Relaxed surfaces of KLi2Pt6Al12 (R-3m)

Miller indices refer to the conventional cell with roughly a = 4.2 Å, c = 144.0 Å. A slab's termination, or an adsorbate's site, needn't be the most stable one. Unless it was free, the lattice is the bulk crystal's, which may come from another functional.

A (0001) slab (24 Al, 2 K, 4 Li and 12 Pt atoms), relaxed in r2SCAN:
42
Lattice="4.2444 0 0 -2.1222 3.6757 0 0 0 58.9059" pbc="T T F"
K 0 0 7.842
Al 2.122 1.225 10.262
Pt 0 2.45 10.689
Al 0 0 11.579
Al 0 2.45 13.178
Pt 0 0 14.156
Al 2.122 1.225 14.788
Li 0 2.45 15.817
Al 0 0 16.834
Pt 2.122 1.225 17.456
Al 0 2.45 18.457
Al 2.122 1.225 19.995
Pt 0 2.45 20.992
Al 0 0 21.648
Li 2.122 1.225 22.631
Al 0 2.45 23.645
Pt 0 0 24.322
Al 2.122 1.225 25.264
Al 0 0 26.921
Pt 2.122 1.225 27.761
Al 0 2.45 28.595
Al 2.122 1.225 30.311
Pt 0 2.45 31.145
Al 0 0 31.985
Al 0 2.45 33.642
Pt 0 0 34.584
Al 2.122 1.225 35.261
Li 0 2.45 36.275
Al 0 0 37.258
Pt 2.122 1.225 37.914
Al 0 2.45 38.911
Al 2.122 1.225 40.449
Pt 0 2.45 41.45
Al 0 0 42.072
Li 2.122 1.225 43.089
Al 0 2.45 44.118
Pt 0 0 44.75
Al 2.122 1.225 45.728
Al 0 0 47.327
Pt 2.122 1.225 48.217
Al 0 2.45 48.644
K 0 0 51.064

A (0 1 -1 11) slab (72 Al, 6 K, 12 Li and 36 Pt atoms), relaxed in r2SCAN with the first 54 atoms held:
126
Lattice="4.2444 0 0 2.1222 49.7332 0 0 0 28.0734" pbc="T T F"
Al 4.244 17.146 11.825
Al 4.244 44.315 11.837
Pt 2.122 31.029 11.915
Li 2.122 4.237 12.01
Al 2.122 40.829 12.129
Al 2.122 13.997 12.212
Pt 4.244 27.364 12.156
Al 4.244 36.981 12.318
Al 4.244 10.152 12.402
Al 2.122 33.605 12.64
Al 2.122 6.776 12.724
Al 4.244 29.759 12.831
Al 4.244 2.928 12.914
Pt 2.122 16.392 12.886
Li 4.244 39.52 13.033
Pt 4.244 12.728 13.127
Al 2.122 26.61 13.217
Al 4.244 49.175 13.205
Pt 2.122 9.219 13.412
Li 4.244 32.297 13.545
Al 2.122 45.583 13.467
Pt 4.244 5.481 13.633
K 4.244 23.891 13.724
Al 4.244 42.054 13.746
Al 4.244 15.208 13.825
Pt 2.122 1.943 13.91
Al 2.122 38.242 13.946
Al 2.122 11.786 14.135
Pt 2.122 48.039 14.158
Al 4.244 7.918 14.319
Al 4.244 34.842 14.262
Al 2.122 30.974 14.446
Pt 4.244 44.455 14.422
Al 2.122 4.518 14.635
Pt 2.122 40.817 14.671
Al 4.244 0.707 14.834
Al 4.244 27.552 14.755
K 4.244 18.87 14.856
Pt 4.244 37.28 14.948
Li 4.244 10.464 15.035
Al 4.244 46.911 15.114
Pt 2.122 33.541 15.168
Al 2.122 16.15 15.364
Al 2.122 43.319 15.375
Li 4.244 3.241 15.548
Pt 4.244 30.032 15.453
Al 4.244 13.001 15.75
Pt 2.122 26.368 15.695
Al 4.244 39.833 15.667
Al 2.122 9.156 15.94
Al 2.122 35.985 15.856
Al 4.244 32.609 16.179
Al 4.244 5.78 16.263
Al 2.122 28.763 16.369
K 4.243 20.363 7.094
Al 2.122 17.856 8.185
Al 2.122 11.314 9.023
Al 4.244 14.958 8.951
Pt 4.244 17.359 9.319
Li 2.122 40.521 9.393
Al 2.122 4.068 9.491
Al 4.244 7.729 9.545
Pt 2.122 13.773 9.69
Pt 4.244 10.205 9.912
K 2.12 25.436 9.911
Li 2.122 33.298 9.913
Al 4.244 0.472 10.083
Pt 2.122 6.522 10.213
Al 2.122 16.238 10.338
Al 4.244 46.595 10.326
Pt 4.244 2.958 10.413
Al 4.244 12.682 10.474
Al 4.244 39.25 10.524
Al 2.122 43.029 10.512
Al 2.122 8.984 10.744
Pt 4.244 49.051 10.724
Al 4.245 5.423 10.967
K 2.123 19.895 11.003
Al 4.244 32.015 11.019
Al 2.122 35.849 10.968
Pt 2.122 45.442 10.986
Pt 4.244 41.777 11.106
Al 2.122 1.763 11.255
Al 2.122 28.626 11.383
Pt 2.122 38.289 11.46
Li 2.122 11.48 11.596
Pt 4.244 34.542 11.607
Al 2.122 47.891 11.588
Pt 4.244 15.335 16.36
Al 2.122 2.027 16.453
Li 2.123 38.511 16.476
Pt 2.122 11.711 16.634
Al 2.122 48.309 16.733
Al 4.244 25.518 16.795
Pt 4.245 8.224 16.977
Li 2.122 31.29 16.99
Al 4.244 44.647 16.996
Pt 2.122 4.514 17.128
Al 2.122 14.142 17.186
Al 2.122 41.016 17.322
Pt 4.244 1.06 17.475
Al 2.122 6.939 17.624
Al 4.244 10.744 17.552
Al 4.245 37.356 17.613
Pt 4.244 47.122 17.571
Al 2.123 33.785 17.836
Pt 2.122 43.483 17.846
K 2.122 22.869 17.861
Al 4.244 3.57 18.07
Al 4.244 30.098 18.088
Al 4.244 49.538 18.063
Al 2.122 26.567 18.219
Pt 4.245 39.828 18.158
Al 2.122 45.96 18.195
Pt 2.123 36.25 18.358
Al 4.244 42.319 18.471
Li 2.122 9.481 18.68
Pt 4.246 32.57 18.671
Pt 2.122 29.018 18.895
Al 4.245 35.043 19.041
Al 2.123 38.706 19.04
Li 2.122 2.299 19.2
Pt 4.244 25.456 19.317
Al 4.244 27.856 19.643
Al 2.123 31.474 19.575
Al 2.122 25.054 20.46

A (01-18) slab (72 Al, 6 K, 12 Li and 36 Pt atoms), relaxed in r2SCAN with the first 72 atoms held:
126
Lattice="4.2444 0 0 0 48.8653 0 0 0 30.6668" pbc="T T F"
Li 0 1.271 12.499
Al 2.122 7.198 12.463
Pt 0 13.458 12.493
Al 2.122 31.959 12.53
Pt 0 37.947 12.505
Al 2.122 44.057 12.506
K 2.122 20.997 12.787
Al 0 3.855 13.029
Pt 2.122 9.82 12.999
Al 0 28.114 12.993
Pt 2.122 34.439 13.038
Al 0 40.494 13.027
Al 2.122 0.03 13.496
Pt 0 6.341 13.538
Al 2.122 12.345 13.516
Al 2.122 24.724 13.55
Pt 0 30.727 13.528
Al 2.122 37.038 13.57
Pt 2.122 2.629 14.028
Al 0 33.214 14.037
Al 0 45.44 14.039
Al 0 8.954 14.073
Pt 2.122 27.248 14.066
K 2.122 16.071 14.279
Al 2.122 5.11 14.536
Pt 0 23.611 14.572
Al 2.122 29.87 14.603
Li 0 35.798 14.566
Al 2.122 41.876 14.56
Pt 0 47.986 14.561
Al 0 13.395 14.982
Al 0 1.742 15.097
Li 2.122 7.7 15.067
Al 0 26.048 15.071
Al 0 38.377 15.094
Pt 2.122 44.376 15.072
Al 2.122 10.283 15.595
Li 0 28.631 15.6
Al 2.122 34.589 15.57
Pt 0 40.82 15.595
Al 2.122 46.82 15.572
Al 2.122 22.936 15.685
Li 2.122 0.533 16.1
Al 0 6.461 16.064
Pt 2.122 12.72 16.094
Al 0 31.221 16.131
Pt 2.122 37.21 16.106
Al 0 43.32 16.107
K 0 20.26 16.388
Al 2.122 3.117 16.63
Pt 0 9.083 16.6
Al 2.122 27.377 16.594
Pt 0 33.702 16.639
Al 2.122 39.757 16.628
Pt 2.122 5.604 17.139
Al 0 11.607 17.117
Pt 2.122 29.99 17.129
Al 0 48.158 17.097
Al 0 23.986 17.151
Al 0 36.301 17.171
Pt 0 1.892 17.629
Al 2.122 32.476 17.638
Al 2.122 44.702 17.64
Al 2.122 8.217 17.674
Pt 0 26.511 17.667
K 0 15.334 17.88
Al 0 4.372 18.137
Pt 2.122 22.873 18.173
Al 0 29.133 18.204
Li 2.122 35.06 18.167
Al 0 41.139 18.161
Pt 2.122 47.249 18.162
Al 0 14.453 7.659
Al 2.122 11.696 8.675
Pt 2.122 14.113 8.819
Al 0 8.093 8.993
Pt 0 10.592 9.511
Al 2.122 4.579 9.762
Al 0 0.924 9.999
Pt 2.122 7.067 9.97
Al 0 13.083 9.992
K 0 16.798 10.147
Al 2.122 9.572 10.386
Pt 0 3.423 10.537
Al 2.122 46.253 10.841
Al 0 5.913 10.897
Li 2.122 36.55 10.855
Pt 2.122 48.754 10.999
Al 2.122 14.223 11.338
Al 2.122 2.391 11.376
Al 0 42.668 11.357
Li 0 8.464 11.56
Pt 0 45.146 11.567
Al 2.122 39.131 11.806
Li 2.122 29.325 11.876
Al 0 47.619 11.926
Al 0 11.029 12.032
Al 0 35.36 12.078
Pt 2.122 41.57 12.1
Al 2.122 0.971 18.589
Al 2.122 25.302 18.635
Pt 0 43.627 18.567
Al 2.122 37.577 18.741
Li 0 7.006 18.791
Al 0 46.066 18.861
Li 2.122 27.867 19.107
Pt 2.122 40.05 19.099
Al 0 22.108 19.328
Al 0 33.94 19.29
Al 2.122 42.528 19.31
Pt 0 36.442 19.668
Al 2.122 30.418 19.769
Al 0 38.943 19.826
Li 0 48.647 19.812
Pt 2.122 32.908 20.13
Al 0 26.759 20.281
K 2.122 19.533 20.52
Al 2.122 23.248 20.675
Pt 0 29.264 20.697
Al 2.122 35.407 20.668
Al 0 31.752 20.905
Pt 2.122 25.739 21.155
Al 2.122 28.238 21.673
Pt 0 22.218 21.848
Al 0 24.635 21.992
Al 2.122 21.878 23.008

A (0 1 -1 11) slab (72 Al, 6 K, 12 Li and 36 Pt atoms), relaxed in r2SCAN with the first 54 atoms held:
126
Lattice="4.2444 0 0 2.1222 49.7332 0 0 0 28.5805" pbc="T T F"
Li 2.122 4.237 12.01
Al 2.122 40.829 12.129
Al 2.122 13.997 12.212
Pt 4.244 27.364 12.156
Al 4.244 36.981 12.318
Al 4.244 10.152 12.402
Al 2.122 33.605 12.64
Al 2.122 6.776 12.724
Al 4.244 29.759 12.831
Al 4.244 2.928 12.914
Pt 2.122 16.392 12.886
Li 4.244 39.52 13.033
Pt 4.244 12.728 13.127
Al 2.122 26.61 13.217
Al 4.244 49.175 13.205
Pt 2.122 9.219 13.412
Li 4.244 32.297 13.545
Al 2.122 45.583 13.467
Pt 4.244 5.481 13.633
K 4.244 23.891 13.724
Al 4.244 42.054 13.746
Al 4.244 15.208 13.825
Pt 2.122 1.943 13.91
Al 2.122 38.242 13.946
Al 2.122 11.786 14.135
Pt 2.122 48.039 14.158
Al 4.244 7.918 14.319
Al 4.244 34.842 14.262
Al 2.122 30.974 14.446
Pt 4.244 44.455 14.422
Al 2.122 4.518 14.635
Pt 2.122 40.817 14.671
Al 4.244 0.707 14.834
Al 4.244 27.552 14.755
K 4.244 18.87 14.856
Pt 4.244 37.28 14.948
Li 4.244 10.464 15.035
Al 4.244 46.911 15.114
Pt 2.122 33.541 15.168
Al 2.122 16.15 15.364
Al 2.122 43.319 15.375
Li 4.244 3.241 15.548
Pt 4.244 30.032 15.453
Al 4.244 13.001 15.75
Pt 2.122 26.368 15.695
Al 4.244 39.833 15.667
Al 2.122 9.156 15.94
Al 2.122 35.985 15.856
Al 4.244 32.609 16.179
Al 4.244 5.78 16.263
Pt 4.244 15.396 16.424
Al 2.122 28.763 16.369
Al 2.122 1.931 16.452
Li 2.122 38.524 16.571
K 4.244 16.638 5.906
Li 4.244 12.436 7.878
Al 2.122 17.988 8.276
Al 2.122 11.167 8.976
Al 4.244 14.938 8.976
Pt 4.244 17.355 9.32
Li 2.122 40.479 9.385
Al 2.122 4.072 9.49
Al 4.244 7.743 9.507
Pt 2.122 13.682 9.558
Pt 4.244 10.209 9.892
Al 4.244 0.465 10.097
Pt 2.122 6.524 10.204
Al 2.122 16.162 10.336
Pt 4.244 2.956 10.42
Al 4.244 46.55 10.38
Al 4.244 39.215 10.516
Al 2.122 42.996 10.475
Al 4.244 12.703 10.589
Pt 4.244 49.027 10.732
Al 2.122 8.974 10.77
Al 4.244 5.431 10.963
K 2.122 19.927 11.014
Al 4.244 32.131 11.03
Al 2.122 35.799 10.989
Pt 2.122 45.394 11.004
Pt 4.244 41.733 11.088
Al 2.122 1.756 11.247
Al 2.122 28.592 11.376
Pt 2.122 38.265 11.451
Li 2.122 11.468 11.572
Al 2.122 47.866 11.582
Pt 4.244 34.573 11.72
Al 4.244 17.222 11.802
Al 4.244 44.204 11.849
Pt 2.122 31.028 11.964
Pt 2.122 11.733 16.617
Al 2.122 48.29 16.732
Al 4.244 25.539 16.778
Pt 4.244 8.188 16.86
Li 2.122 31.292 17.009
Al 4.244 44.628 16.998
Pt 2.122 4.495 17.129
Al 2.122 14.169 17.204
Al 2.122 41.004 17.334
Pt 4.244 1.028 17.493
Al 2.122 6.962 17.591
Al 4.244 10.63 17.55
K 2.122 22.834 17.567
Al 4.244 37.329 17.618
Pt 4.244 47.1 17.576
Al 2.122 33.786 17.81
Pt 2.122 43.466 17.848
Al 4.244 30.057 17.991
Al 4.244 3.546 18.064
Al 4.244 49.498 18.105
Al 2.122 26.598 18.244
Pt 4.244 39.805 18.161
Al 2.122 45.944 18.201
Pt 2.122 36.236 18.377
Al 4.244 42.295 18.483
Pt 4.244 32.551 18.688
Pt 2.122 29.078 19.022
Al 4.244 35.017 19.074
Al 2.122 38.688 19.09
Li 2.122 2.282 19.196
Pt 4.244 25.405 19.261
Al 4.244 27.823 19.605
Al 2.122 31.593 19.605
Al 2.122 24.773 20.304
Li 4.244 30.325 20.703
K 4.244 26.122 22.675

A (01-15) slab (72 Al, 6 K, 12 Li and 36 Pt atoms), relaxed in r2SCAN with the first 70 atoms held:
126
Lattice="4.2444 0 0 2.1222 48.2625 0 0 0 30.1329" pbc="T T F"
Pt 2.122 2.749 12.071
Al 4.244 13.957 12.27
K 2.122 23.965 12.315
Pt 4.244 33.724 12.329
Al 2.122 5.403 12.41
Al 2.122 44.919 12.526
Pt 4.244 16.425 12.586
Al 4.244 36.241 12.651
Al 2.122 27.739 12.798
Pt 2.122 47.45 12.85
Al 2.122 10.181 13.022
Li 4.244 38.858 12.986
Pt 2.122 30.294 13.125
Al 4.244 1.661 13.167
Al 4.244 41.469 13.32
Pt 2.122 12.836 13.362
Li 4.244 4.273 13.501
Al 2.122 32.949 13.465
Pt 4.244 43.943 13.637
Al 2.122 15.392 13.689
Al 4.244 6.889 13.836
Pt 4.244 26.705 13.901
Al 4.244 46.474 13.961
Al 2.122 37.728 14.077
Pt 4.244 9.407 14.158
K 2.122 19.165 14.172
Al 4.244 29.173 14.217
Pt 2.122 40.381 14.416
Al 4.244 12.052 14.496
Al 2.122 3.11 14.587
Li 4.244 31.788 14.552
Al 2.122 42.959 14.746
Pt 2.122 5.741 14.924
Al 4.244 34.411 14.887
Al 4.244 16.549 15.072
Al 2.122 26.115 15.061
Al 2.122 8.253 15.246
Pt 4.244 36.922 15.209
Al 2.122 47.967 15.387
Al 4.244 39.554 15.545
Li 2.122 10.876 15.581
Al 2.122 30.612 15.636
Pt 4.244 2.283 15.717
Al 2.122 13.491 15.916
K 4.244 23.499 15.961
Pt 2.122 33.257 15.975
Al 4.244 4.936 16.056
Pt 2.122 15.959 16.232
Al 4.244 44.452 16.172
Al 2.122 35.775 16.297
Al 4.244 27.272 16.444
Pt 4.244 46.983 16.496
Li 2.122 38.391 16.632
Al 4.244 9.715 16.668
Al 2.122 1.195 16.813
Pt 4.244 29.828 16.771
Pt 4.244 12.369 17.008
Al 2.122 41.002 16.966
Li 2.122 3.806 17.147
Al 4.244 32.483 17.111
Al 4.244 14.925 17.335
Pt 2.122 43.476 17.283
Al 2.122 6.422 17.482
Pt 2.122 26.238 17.547
Al 2.122 46.007 17.607
Al 4.244 37.261 17.723
Pt 2.122 8.94 17.804
K 4.244 18.698 17.817
Al 2.122 28.706 17.863
Pt 4.244 39.914 18.062
Al 4.244 17.054 7.688
Al 2.122 14.382 8.897
Pt 2.122 16.806 8.876
Al 4.244 10.807 9.496
Pt 4.244 13.338 9.808
K 4.244 19.579 9.993
Al 4.244 15.861 10.117
Al 2.122 7.346 10.5
Pt 2.122 9.852 10.55
Al 2.122 12.384 10.759
Li 2.122 32.228 10.808
Al 4.244 3.725 11.033
Pt 4.244 6.258 11.39
Al 2.122 17.098 11.379
Al 4.244 8.77 11.547
Al 2.122 34.889 11.553
Pt 2.122 37.392 11.724
Al 2.122 39.93 11.937
Li 4.244 11.367 12.025
Al 2.122 0.246 12.058
Al 4.244 31.135 12.097
Al 2.122 11.529 18.033
Li 2.122 31.317 18.104
Al 4.244 2.721 18.229
Al 4.244 42.459 18.349
Pt 4.244 5.285 18.528
Al 4.244 7.759 18.644
Al 2.122 33.947 18.554
Al 4.244 25.583 18.764
Pt 2.122 36.457 18.838
Al 4.244 47.583 19.016
Al 2.122 39.068 19.129
Li 4.244 10.431 19.325
Pt 2.122 1.894 19.373
Al 4.244 30.3 19.364
Al 2.122 4.472 19.598
Pt 4.244 32.839 19.586
Al 2.122 43.98 19.785
Al 2.122 26.835 20.013
Al 4.244 35.289 19.965
Pt 2.122 46.519 20.015
Al 4.244 0.73 20.131
K 2.122 23.125 20.175
Pt 2.122 29.358 20.319
Li 4.244 37.891 20.368
Al 2.122 31.912 20.619
Al 4.244 40.417 20.654
Pt 4.244 42.931 20.814
Al 4.244 45.437 20.804
Li 4.244 3.37 20.903
Al 4.244 28.331 21.244
Pt 4.244 25.904 21.267
Al 2.122 36.779 21.337
Pt 2.122 39.317 21.522
Al 2.122 41.868 21.571
Al 2.122 25.673 22.46
